Relaxed structures: amorphous SiO2/HfO2 with an oxide layer of 75% Tm and 25% Pa

Each slab has the added oxide between SiO2 below and HfO2 above. Learned potentials melted, quenched and relaxed it. DFT then relaxed only its middle, for up to 12 steps.

A slab (Hf24O110Pa2Si24Tm6), relaxed in r2SCAN:
166
Lattice="10.5 0 0 0 10.5 0 0 0 29" pbc="T T F"
O 4.976 3.59 5.212
O 7.311 4.863 5.263
O 5.118 6.359 5.272
O 6.064 8.851 5.324
O 5.819 0.955 5.413
O 8.28 0.032 5.544
O 8.697 2.614 5.518
O 0.345 1.408 5.59
O 3.318 1.573 5.69
Si 5.746 4.946 5.728
O 3.46 8.271 5.927
Si 6.719 10.214 5.949
Si 4.845 2.131 5.963
O 9.864 5.05 6.021
Si 5.002 7.804 6.001
Si 9.296 1.217 6.094
Si 8.514 4.124 6.075
Si 1.825 1.175 6.268
O 1.703 10.051 6.273
O 1.164 7.209 6.479
Si 2.095 8.552 6.753
Si 0.31 5.913 7.053
O 5.679 4.941 7.361
O 5.481 2.404 7.474
O 1.847 2.175 7.556
O 7.958 3.794 7.572
O 5.318 7.782 7.601
O 6.62 9.999 7.586
O 9.252 0.925 7.723
O 1.253 4.799 7.785
Si 6.4 3.652 8.045
O 9.771 6.56 8.078
O 2.117 8.838 8.352
Si 1.799 3.466 8.534
Si 5.643 9.071 8.535
O 8.858 8.914 8.752
O 4.357 10.012 8.853
Si 8.893 0.049 9.033
Si 9.496 7.551 9.311
O 3.116 3.891 9.386
Si 2.897 9.712 9.445
O 6.428 3.523 9.628
O 0.789 2.822 9.711
O 7.639 0.608 9.801
O 6.19 8.511 9.935
O 10.225 0.291 9.973
O 2.301 0.623 9.983
O 0.356 7.851 10.116
Si 0.862 1.338 10.349
O 2.407 6.218 10.254
O 8.364 6.964 10.328
Si 3.108 4.825 10.737
O 2.797 8.798 10.833
Si 1.695 7.489 10.926
Tm 6.69 1.954 11.007
Si 7.227 7.904 11.005
O 4.612 5.235 11.21
O 4.991 0.951 11.45
O 7.948 9.1 11.811
O 0.855 1.403 12
O 2.352 4.15 11.977
O 6.399 7.007 12.066
Tm 3.599 0.014 12.441
O 1.336 7.287 12.444
Si 5.427 5.795 12.461
O 7.908 1.222 12.757
Si 8.166 10.174 12.998
O 6.319 4.571 13.092
Si 0.52 0.56 13.367
O 9.76 10.025 13.44
O 3.135 1.779 13.742
O 4.497 6.301 13.704
O 1.72 10.029 13.668
Tm 1.806 3.574 13.85
Tm 1.246 8.038 14.314
O 7.369 9.523 14.273
O 4.668 9.934 14.265
O 0.318 1.787 14.438
O 5.875 2.451 14.599
Si 6.522 3.918 14.555
O 1.933 5.731 14.588
O 8.13 4.025 14.887
Si 5.996 9.491 15.11
Pa 4.115 1.579 15.511
O 3.309 3.738 15.465
Pa 3.669 5.908 15.612
Tm 9.231 2.405 15.706
O 5.866 4.699 15.837
O 10.332 7.473 15.806
Tm 9.178 5.742 15.937
O 5.95 8.07 15.929
O 0.042 4.08 16.043
O 6.046 0.317 16.116
O 2.518 7.809 16.116
O 2.614 0.355 16.477
O 7.64 2.437 17.518
O 7.64 5.947 17.525
Hf 1.054 7.536 17.521
O 10.252 2.116 17.645
O 2.311 5.678 17.567
O 5.057 2.386 17.685
O 2.305 2.544 17.803
O 10.264 5.894 17.839
O 4.989 5.999 17.768
O 0.247 9.43 17.797
O 7.73 9.433 17.756
Hf 1.276 0.719 17.918
Hf 6.348 4.192 17.905
Hf 6.379 7.768 17.941
Hf 1.051 4.102 17.965
O 5.152 9.438 18.012
Hf 6.452 0.621 18.101
O 2.601 7.799 19.018
Hf 9.165 9.401 19.241
Hf 8.986 2.377 19.274
Hf 3.735 2.479 19.292
Hf 3.651 5.951 19.283
Hf 8.91 5.986 19.339
O 2.656 0.545 19.359
O 7.838 4.177 19.366
Hf 3.803 9.368 19.39
O 7.914 0.686 19.528
O 7.825 7.662 19.472
O 2.602 4.222 19.584
O 5.147 4.156 19.623
O 10.43 0.673 19.742
O 10.395 4.029 19.66
O 10.361 7.647 19.701
O 5.166 0.77 19.763
O 5.103 7.609 19.768
O 4.008 2.41 21.398
O 9.259 2.406 21.397
O 4.01 5.903 21.392
O 9.257 5.908 21.392
O 4.008 9.419 21.39
O 9.256 9.418 21.389
O 1.283 2.408 21.596
O 6.533 2.405 21.586
O 1.28 5.905 21.59
O 6.532 5.901 21.593
O 1.281 9.409 21.586
O 6.53 9.404 21.59
Hf 0.165 0.658 21.881
Hf 5.414 0.655 21.878
Hf 0.167 4.154 21.884
Hf 5.415 4.151 21.883
Hf 0.168 7.658 21.876
Hf 5.42 7.653 21.88
Hf 2.751 2.406 22.983
Hf 7.998 2.402 22.979
Hf 2.753 5.905 22.975
Hf 8.003 5.902 22.978
Hf 2.752 9.41 22.974
Hf 8.003 9.407 22.975
O 4.044 7.659 23.345
O 9.295 7.659 23.346
O 1.599 0.655 23.407
O 4.041 0.658 23.352
O 6.847 0.655 23.404
O 9.29 0.654 23.353
O 1.602 4.159 23.41
O 4.043 4.157 23.356
O 6.851 4.15 23.408
O 9.29 4.157 23.352
O 1.606 7.658 23.398
O 6.856 7.653 23.404

A slab (Hf24O110Pa2Si24Tm6), relaxed in r2SCAN:
166
Lattice="10.5 0 0 0 10.5 0 0 0 30" pbc="T T F"
O 4.485 0.013 5.03
O 4.401 7.62 5.093
O 4.502 2.638 5.577
Si 3.951 9.093 5.629
O 2.312 8.982 5.671
O 3.802 5.15 5.773
Si 5.057 1.201 6.027
O 6.688 1.162 6.192
O 2.048 3.235 6.405
Si 3.596 3.694 6.421
Si 4.222 6.594 6.374
O 0.42 6.954 6.807
Si 1.615 8.083 6.88
O 10.227 4.294 7.03
O 8.996 0.065 7.079
O 5.656 6.439 7.116
O 4.698 9.013 7.093
O 8.428 6.353 7.306
O 2.917 7.122 7.289
Si 7.608 0.792 7.508
O 4.47 0.941 7.545
Si 0.862 3.185 7.505
Si 9.959 5.845 7.546
O 0.477 1.61 7.688
O 0.916 9.347 7.681
Si 10.395 0.1 7.942
O 4.059 3.789 7.969
Si 6.963 6.134 8.008
Si 5.059 10.08 8.241
O 6.933 4.547 8.299
O 8.03 2.126 8.38
O 6.671 10.283 8.408
O 1.39 3.783 8.932
O 0.022 6.084 9.106
Si 7.383 3.31 9.304
Si 3.011 3.992 9.274
O 6.803 7.079 9.281
O 9.775 0.148 9.491
O 4.983 9.275 9.662
O 2.706 5.497 9.882
O 6.054 2.634 9.961
Si 6.345 8.254 10.249
Si 1.124 5.85 10.277
O 3.517 2.958 10.387
O 8.442 3.714 10.419
O 7.654 9.166 10.455
Si 9.057 9.883 10.745
O 2.437 9.534 10.905
O 10.157 8.738 11.004
Si 4.952 2.652 11.143
O 1.47 7.142 11.35
O 0.529 4.915 11.452
Si 1.184 8.783 11.501
O 5.576 7.836 11.551
Tm 4.396 9.568 11.771
O 4.888 1.23 11.924
O 8.749 0.228 12.131
Tm 9.445 3.701 12.24
O 5.234 3.849 12.183
O 0.427 2.312 12.88
O 1.008 9.347 13.041
O 2.668 3.816 13.184
Tm 1.6 5.806 13.189
O 6.353 9.887 13.191
O 2.72 1.032 13.426
O 7.831 4.407 13.511
O 3.684 6.457 13.536
Si 7.857 10.409 13.488
Si 1.83 2.467 13.577
Hf 4.581 4.498 13.923
O 3.451 9.136 13.876
Si 2.063 10.11 13.982
Tm 5.192 0.878 14.24
O 0.011 4.864 14.215
O 7.464 1.315 14.274
O 7.911 7.097 14.39
Si 7.459 5.564 14.552
Si 3.284 7.594 14.642
O 8.668 9.479 14.575
O 5.443 2.894 14.947
O 5.885 5.616 14.921
O 1.702 7.362 14.884
O 1.8 2.6 15.227
Si 7.902 8.338 15.491
O 1.598 10.427 15.46
Hf 7.489 2.791 15.664
O 3.379 4.816 15.661
O 9.454 2.595 15.783
O 8.062 4.855 15.943
O 4.085 7.662 16.017
O 6.533 9.067 15.985
O 4.248 0.331 16.144
Pa 0.241 4.141 16.112
Hf 2.784 1.595 16.804
O 8.54 7.598 16.819
Tm 1.061 9.131 17.062
Hf 5.069 8.943 17.332
Pa 4.2 5.353 17.42
O 7.234 2.025 17.466
O 1.089 2.918 17.618
O 3.959 3.009 17.738
O 5.868 6.958 17.653
Hf 7.691 5.938 17.795
O 9.873 10.005 17.82
O 9.615 4.799 17.99
O 2.025 5.431 17.978
O 2.074 0.395 18.165
O 6.221 4.445 18.165
O 2.988 8.518 18.18
O 0.395 7.695 18.526
O 4.908 0.548 18.752
Hf 5.665 2.478 18.807
Tm 8.969 1.083 18.862
O 7.603 9.83 18.898
Hf 0.668 4.124 19.22
Hf 9.201 8.539 19.304
Hf 2.092 7.045 19.412
O 7.872 6.838 19.508
O 5.15 8.71 19.486
O 4.063 6.027 19.554
Hf 3.119 10.095 19.732
O 10.111 2.64 20.109
O 7.018 1.732 20.235
O 0.734 5.814 20.318
Hf 6.364 10.2 20.403
O 9.774 10.126 20.453
O 2.085 3.571 20.562
Hf 5.795 7.028 20.564
O 4.911 3.094 20.718
O 2.023 8.594 20.693
O 2.022 0.803 21.009
O 4.49 0.052 21.254
O 7.037 8.544 21.32
O 9.747 7.699 21.354
Hf 0.791 2.356 21.76
O 4.433 7.456 21.88
Hf 3.472 4.109 21.96
Hf 0.313 9.421 22.136
Hf 6.204 2.398 22.234
O 6.815 6.149 22.185
Hf 0.415 6.037 22.298
O 6.998 0.367 22.366
O 2.453 5.738 22.511
Hf 3.356 0.647 22.746
O 0.046 4.072 22.792
Hf 8.219 7.69 22.827
O 0.005 0.903 22.888
O 2.604 2.575 22.918
O 5.238 4.199 23.02
O 2.071 9.702 23.049
O 8.026 2.778 23.084
O 0.984 7.613 23.297
Hf 3.076 7.771 23.301
O 9.161 9.369 23.444
O 9.282 6.112 23.533
O 5.073 1.389 23.57
Hf 8.794 1.028 24.004
Hf 5.88 5.912 24.043
O 4.193 9.503 24.001
Hf 6.112 9.954 23.983
Hf 8.918 4.155 24.218
O 6.678 7.982 24.153
O 4.126 6.643 24.545
O 7.264 4.913 25.017
O 9.517 2.499 25.122
O 7.352 0.336 25.173

A slab (Hf24O110Pa2Si24Tm6), relaxed in r2SCAN:
166
Lattice="10.5 0 0 0 10.5 0 0 0 29" pbc="T T F"
O 0.985 2.749 5.119
O 1.237 5.369 5.246
O 4.037 5.784 5.317
O 2.121 0.061 5.493
O 10.129 0.573 5.494
O 2.299 7.861 5.471
O 9.185 4.072 5.702
Si 1.067 1.28 5.829
Si 0.334 4.105 5.816
O 6.572 4.59 5.805
Si 2.515 6.272 5.794
O 8.583 8.67 5.799
O 7.373 2.01 5.881
O 6.233 7.219 5.865
Si 5.492 5.781 6.131
Si 7.741 3.559 6.333
O 6.373 9.893 6.338
Si 1.964 9.177 6.368
Si 9.562 9.841 6.407
Si 7.108 8.425 6.497
Si 7.122 0.737 6.896
O 0.416 9.106 6.918
O 8.574 0.166 7.423
O 1.441 1.63 7.397
O 0.587 4.054 7.417
O 2.531 6.176 7.412
O 5.068 5.57 7.691
O 2.905 9.26 7.694
O 7.752 3.458 7.988
O 3.155 3.699 7.962
Si 1.657 3.068 8.134
O 7.347 8.009 8.057
O 6.284 1.317 8.153
Si 3.575 5.255 8.246
Si 6.955 2.478 9.018
Si 2.762 9.661 9.289
Si 7.688 7.376 9.54
O 1.524 0.181 9.595
O 7.339 5.798 9.591
O 1.402 2.84 9.707
O 3.428 5.655 9.79
O 6.07 3.5 9.899
O 9.269 7.548 9.856
O 2.606 8.202 9.911
O 7.86 1.603 10.017
O 4.036 10.293 10.116
Si 1.168 1.47 10.53
Si 7.012 4.63 10.651
Si 2.682 6.812 10.652
O 6.825 7.981 10.79
O 1.092 6.441 10.878
O 10.108 1.56 11.084
O 8.415 3.865 11.075
Si 10.242 7.516 11.166
Si 8.626 2.252 11.281
O 0.233 8.971 11.537
Si 4.374 10.471 11.704
O 6.151 5.08 11.923
O 1.851 1.295 11.962
O 3.42 6.838 12.072
O 5.855 9.903 12.142
O 4.51 1.487 12.23
Si 6.566 8.425 12.331
O 9.736 6.636 12.41
O 2.679 4.374 12.598
O 8.075 1.736 12.685
O 3.428 9.582 12.677
Tm 0.127 0.061 12.865
Hf 0.856 5.527 12.932
O 7.96 8.91 13.037
Pa 4.482 5.337 13.218
O 5.851 7.42 13.403
Tm 6.167 1.619 13.585
O 10.292 4.089 13.569
Tm 2.79 2.372 13.656
O 4.976 3.415 14.022
O 1.506 9.682 14.315
Si 3.116 9.697 14.273
O 0.678 1.624 14.485
O 1.575 6.419 14.492
Si 8.041 9.46 14.554
O 9.519 10.061 14.66
O 3.636 0.668 14.892
O 7.008 0.183 14.957
O 2.186 3.739 15.197
O 3.919 8.74 15.309
Hf 0.023 3.364 15.387
O 4.341 5.702 15.472
Tm 5.699 7.51 15.815
O 7.704 8.449 15.759
Hf 0.463 0.161 16.009
O 8.605 3.608 16.074
Hf 2.272 5.586 16.15
O 0.64 4.646 16.879
O 1.868 9.619 16.89
Hf 4.014 10.27 17.019
O 0.309 1.94 17.058
O 5.639 9.027 17.248
Hf 7.302 10.178 17.188
Tm 5.133 4.356 17.262
O 5.654 0.987 17.408
O 9.629 9.962 17.415
O 6.105 6.221 17.527
Si 8.305 3.268 17.632
O 8.272 1.613 17.675
O 3.08 4.374 17.776
O 2.599 6.879 17.805
O 2.855 1.575 17.889
O 10.216 7.134 18.059
Hf 1.48 3.181 18.217
O 6.804 3.531 18.213
Hf 1.228 8.315 18.377
O 9.325 4.057 18.646
O 3.511 9.603 18.827
O 7.61 10.165 19.165
Pa 9.617 0.617 19.386
Tm 6.339 1.6 19.414
O 4.842 4.814 19.436
Hf 9.967 5.831 19.515
O 1.285 4.667 19.633
Hf 2.996 5.801 19.574
Hf 6.177 6.296 19.559
O 0.89 9.919 19.61
Hf 2.767 0.671 19.701
O 1.053 1.972 19.921
O 8.139 6.711 20.01
O 1.254 7.169 20.114
O 4.547 7.253 20.102
O 4.399 1.815 20.152
O 8.291 2.024 20.19
O 9.852 0.701 21.746
O 2.842 0.698 21.753
O 6.351 0.702 21.75
O 2.84 5.95 21.755
O 6.349 5.955 21.75
O 9.847 5.954 21.757
O 6.347 3.226 21.943
O 9.846 3.229 21.944
O 2.855 8.475 21.95
O 6.354 8.478 21.941
O 9.857 8.476 21.949
O 2.845 3.222 21.953
Hf 1.093 2.108 22.236
Hf 4.597 2.111 22.238
Hf 8.099 2.11 22.232
Hf 1.103 7.359 22.243
Hf 4.604 7.362 22.236
Hf 8.103 7.361 22.237
Hf 2.845 4.694 23.338
Hf 6.348 4.696 23.332
Hf 9.846 4.694 23.338
Hf 2.855 9.944 23.338
Hf 6.356 9.944 23.333
Hf 9.857 9.947 23.334
O 1.098 0.733 23.707
O 4.6 0.735 23.706
O 8.108 0.735 23.701
O 1.097 5.983 23.715
O 4.596 5.986 23.704
O 8.095 5.987 23.71
O 1.092 3.542 23.765
O 4.599 3.546 23.763
O 8.095 3.545 23.761
O 1.108 8.791 23.77
O 4.61 8.794 23.765
O 8.103 8.794 23.762

A slab (Hf24O110Pa2Si24Tm6), relaxed in r2SCAN:
166
Lattice="10.5 0 0 0 10.5 0 0 0 29" pbc="T T F"
O 5.09 1.649 5.209
O 2.459 2.173 5.224
O 3.092 10.142 5.191
O 7.808 2.2 5.473
O 2.63 7.328 5.498
Si 3.602 1.123 5.694
O 6.095 4.151 5.735
O 10.441 2.784 5.788
Si 6.279 2.517 5.925
O 2.141 4.635 5.882
O 0.182 6.115 5.944
O 9.418 0.23 5.952
Si 3.26 8.761 6.041
Si 1.507 3.139 6.121
Si 9.194 1.832 6.25
Si 1.749 6.162 6.274
O 4.846 8.746 6.265
O 8.343 5.433 6.381
O 9.32 8.074 6.508
Si 6.777 5.261 6.726
O 6.265 6.781 6.681
O 7.219 9.412 6.804
Si 9.443 6.507 6.88
Si 8.832 9.543 6.904
Si 6.088 8.315 7.171
O 3.617 1.126 7.325
O 6.202 2.205 7.524
O 2.619 8.9 7.519
O 1.699 2.822 7.716
O 8.988 1.961 7.875
O 1.749 6.509 7.882
O 6.53 4.688 8.225
Si 3.077 2.262 8.352
O 9.324 9.931 8.403
O 4.138 3.494 8.452
O 9.465 6.393 8.511
Si 5.746 3.326 8.602
Si 2.61 7.685 8.594
O 5.972 8.357 8.804
O 3.969 6.852 8.907
Si 9.098 0.861 9.049
O 9.89 3.94 9.536
O 2.691 1.709 9.832
O 7.742 0.843 9.929
Si 9.719 5.537 9.856
Si 5.102 7.552 9.889
O 10.331 1.327 10
O 2.024 8.269 10.01
O 6.315 3.038 10.066
Si 10.157 2.809 10.639
O 0.468 5.977 10.713
O 8.387 5.569 10.808
O 5.994 6.563 10.8
Si 7.274 2.063 10.876
O 4.374 8.565 10.928
Si 2.581 2.441 11.296
Si 2.835 8.305 11.437
O 8.731 2.652 11.507
O 1.026 3.128 11.48
O 3.823 3.392 11.501
Si 7.38 6.506 11.616
O 8.03 7.987 11.818
O 6.469 1.637 12.174
O 2.785 6.953 12.338
O 2.674 1.466 12.612
Tm 1.035 5.737 12.649
O 2.425 9.378 12.605
O 10.482 7.625 13.041
Si 9.066 8.416 13.002
O 9.284 10.026 13.029
Tm 4.636 2.463 13.243
O 7.167 5.923 13.156
Tm 8.022 1.465 13.69
Pa 0.951 0.265 13.763
O 10.148 1.677 14.117
O 7.686 3.48 14.101
O 3.748 4.149 14.057
O 9.731 5.336 14.125
Si 8.142 4.986 14.215
O 8.424 7.947 14.445
Tm 3.129 8.103 14.411
O 5.223 8.811 14.366
O 6.121 1.1 14.658
O 2.007 6.165 14.806
Si 3.408 5.26 15.118
O 1.109 8.954 15.077
O 4.552 6.443 15.221
Hf 6.473 7.427 15.152
O 1.974 1.199 15.329
Tm 10.373 7.202 15.37
O 7.586 5.644 15.633
Hf 5.329 10.33 15.881
O 6.954 9.062 16.184
O 3.561 9.225 16.381
O 4.247 1.526 16.517
O 3.151 4.522 16.526
Pa 2.431 1.893 17.258
O 9.26 7.429 17.399
O 0.993 0.009 17.729
O 6.478 7.092 17.716
O 6.167 0.175 17.848
O 8.852 3.292 17.767
O 0.973 3.654 17.774
Tm 7.722 5.175 17.774
O 1.494 7.046 17.811
O 8.75 0.156 17.864
O 6.31 3.483 17.875
Hf 7.825 8.833 18.044
Hf 2.376 9.046 18.004
Hf 2.327 5.127 18.229
Hf 7.599 1.824 18.316
O 3.292 0.372 18.734
O 3.334 3.209 18.821
O 4.064 5.599 19.107
O 4.028 8.532 19.141
O 9.252 5.426 19.275
Hf 10.375 7.121 19.274
Hf 10.277 0.133 19.372
Hf 10.193 3.506 19.352
Hf 5.126 3.729 19.412
Hf 5.374 7.059 19.398
Hf 5.023 10.404 19.456
O 9.191 8.771 19.589
O 0.982 1.826 19.801
O 8.926 1.812 19.808
O 6.508 8.845 19.809
O 1.205 8.866 19.811
O 6.104 1.807 19.86
O 1.168 5.314 19.892
O 6.482 5.32 19.863
O 5.225 0.08 21.518
O 10.476 0.085 21.507
O 5.221 3.575 21.52
O 10.471 3.58 21.507
O 5.222 7.071 21.52
O 10.473 7.082 21.509
O 2.505 0.079 21.703
O 7.754 0.077 21.712
O 2.501 3.584 21.705
O 7.748 3.575 21.72
O 2.503 7.082 21.704
O 7.751 7.077 21.715
Hf 1.387 1.831 21.986
Hf 6.637 1.825 22.007
Hf 1.387 5.332 21.988
Hf 6.637 5.326 22.007
Hf 1.388 8.832 21.988
Hf 6.64 8.827 22.002
Hf 3.971 0.078 23.099
Hf 9.229 0.078 23.098
Hf 3.97 3.579 23.101
Hf 9.228 3.576 23.099
Hf 3.97 7.078 23.101
Hf 9.227 7.078 23.099
O 0.024 1.831 23.464
O 2.824 1.83 23.515
O 5.267 1.825 23.479
O 8.081 1.825 23.532
O 0.023 5.329 23.465
O 2.824 5.332 23.52
O 5.267 5.323 23.479
O 8.082 5.329 23.529
O 0.022 8.833 23.463
O 2.823 8.83 23.523
O 5.266 8.827 23.47
O 8.081 8.829 23.529

A slab (Hf24O110Pa2Si24Tm6), relaxed in r2SCAN:
166
Lattice="10.5 0 0 0 10.5 0 0 0 29" pbc="T T F"
O 4.387 8.602 5.138
O 2.157 7.042 5.278
O 7.006 9.18 5.303
O 1.742 9.541 5.356
O 4.971 0.527 5.548
O 9.665 8.575 5.565
Si 2.89 8.423 5.713
Si 5.517 9.542 5.854
O 5.868 2.868 5.992
O 2.182 4.626 6.017
O 10.315 5.756 5.957
O 10.125 0.453 6.085
O 7.888 6.806 6.061
Si 8.16 8.385 6.136
O 8.047 4.34 6.162
Si 0.329 9.527 6.175
O 3.144 2.26 6.3
Si 1.388 6 6.255
Si 4.702 1.822 6.459
O 0.4 2.81 6.476
Si 8.85 5.644 6.626
Si 1.938 3.24 6.78
Si 7.188 3.207 6.884
O 8.286 2.009 7.039
Si 9.874 1.693 7.057
O 3.113 8.473 7.33
O 5.635 9.435 7.468
O 8.072 8.752 7.731
O 0.643 9.047 7.713
O 1.496 6.551 7.786
O 4.987 1.571 8.051
O 8.966 5.626 8.249
Si 1.843 8.073 8.254
O 1.97 3.516 8.365
O 6.578 3.609 8.354
O 10.328 1.296 8.542
Si 6.776 9.222 8.594
O 7.33 0.164 9.111
Si 5.529 2.663 9.171
O 10.365 4.083 9.717
Si 9.372 5.312 9.731
O 2.083 8.186 9.832
Si 1.417 3.631 9.878
O 6.378 8.409 9.934
Si 0.012 1.147 10.125
O 4.452 3.363 10.066
O 10.039 6.688 10.262
Si 7.529 0.857 10.539
O 6.51 2.128 10.475
O 0.475 10.146 10.462
O 1.196 2.165 10.581
O 9.044 1.343 10.818
O 2.084 4.741 10.847
O 8.204 4.967 10.841
Si 1.484 9.053 11.059
Si 6.828 8.741 11.498
O 8.392 8.275 11.617
Si 9.682 7.378 11.658
O 6.951 10.368 11.678
Tm 5.386 3.501 12.027
O 4.572 5.502 11.965
O 2.615 9.639 12.004
O 0.537 8.143 12.091
Si 3.051 4.893 12.155
Si 8.514 4.817 12.44
O 5.939 8.065 12.611
O 3.407 3.446 12.752
O 9.421 3.549 12.83
O 9.463 6.177 12.796
O 7.102 4.739 13.224
O 2.493 6.013 13.221
Tm 4.738 6.828 13.708
O 0.784 1.014 13.847
O 5.774 2.454 14.014
O 4.356 0.176 14.118
Pa 2.238 9.982 14.101
Tm 0.701 6.264 14.336
O 3.425 8.275 14.546
Pa 10.346 2.709 14.627
Si 4.726 1.556 14.837
O 1.424 4.125 14.783
O 0.728 8.493 14.862
Tm 7.103 3.695 15.181
O 3.379 2.33 15.34
O 9.264 4.696 15.373
O 8.466 2.065 15.564
O 5.093 4.752 15.629
O 9.209 7.414 15.728
O 5.638 7.354 15.779
Hf 3.019 4.147 16.071
Si 10.2 8.649 16.098
Tm 4.625 9.234 16.074
O 5.465 0.956 16.194
O 9.451 10.051 16.18
O 2.604 10.35 16.198
O 1.277 6.139 16.362
O 0.257 2.048 16.626
Hf 9.051 5.913 16.988
Hf 5.669 5.976 17.197
O 7.388 4.623 17.261
Hf 9.149 1.087 17.374
Tm 2.143 1.435 17.638
O 3.679 5.523 17.633
O 0.404 8.336 17.591
O 4.149 2.823 17.73
O 1.826 3.702 17.66
O 3.539 8.068 17.667
O 7.497 7.043 17.895
O 7.333 2.004 18.071
Hf 1.97 6.775 18.075
Hf 5.42 1.261 18.172
O 5.792 9.721 18.217
O 10.271 5.611 18.503
O 0.418 0.592 18.666
O 8.616 10.095 18.769
O 3.664 0.401 18.888
O 5.653 4.998 19.157
Hf 7.346 8.572 19.183
Hf 7.222 3.664 19.255
Hf 3.739 4.102 19.296
Hf 0.605 3.996 19.358
Hf 3.953 9.035 19.351
Hf 0.05 9.3 19.378
O 9.204 3.126 19.635
O 2.134 5.405 19.667
O 1.989 8.247 19.748
O 5.601 2.538 19.862
O 2.175 2.693 19.878
O 5.544 7.877 19.894
O 9.139 7.898 19.907
O 0.351 3.894 21.483
O 3.852 3.895 21.485
O 7.354 3.892 21.484
O 0.36 9.146 21.479
O 3.859 9.14 21.48
O 7.353 9.144 21.482
O 0.352 1.369 21.677
O 3.855 1.367 21.67
O 7.35 1.366 21.675
O 0.349 6.618 21.678
O 3.853 6.615 21.68
O 7.357 6.614 21.672
Hf 2.103 2.484 21.963
Hf 5.602 2.486 21.965
Hf 9.101 2.484 21.965
Hf 2.102 7.731 21.963
Hf 5.605 7.732 21.964
Hf 9.102 7.734 21.963
Hf 0.348 5.146 23.069
Hf 3.85 5.146 23.07
Hf 7.353 5.148 23.067
Hf 0.354 10.396 23.063
Hf 3.855 10.396 23.061
Hf 7.351 10.399 23.066
O 2.1 3.85 23.439
O 5.599 3.854 23.44
O 9.1 3.854 23.439
O 2.107 9.101 23.434
O 5.606 9.103 23.436
O 9.107 9.107 23.431
O 2.107 1.042 23.487
O 5.6 1.047 23.493
O 9.101 1.047 23.492
O 2.096 6.293 23.493
O 5.605 6.295 23.491
O 9.098 6.298 23.498
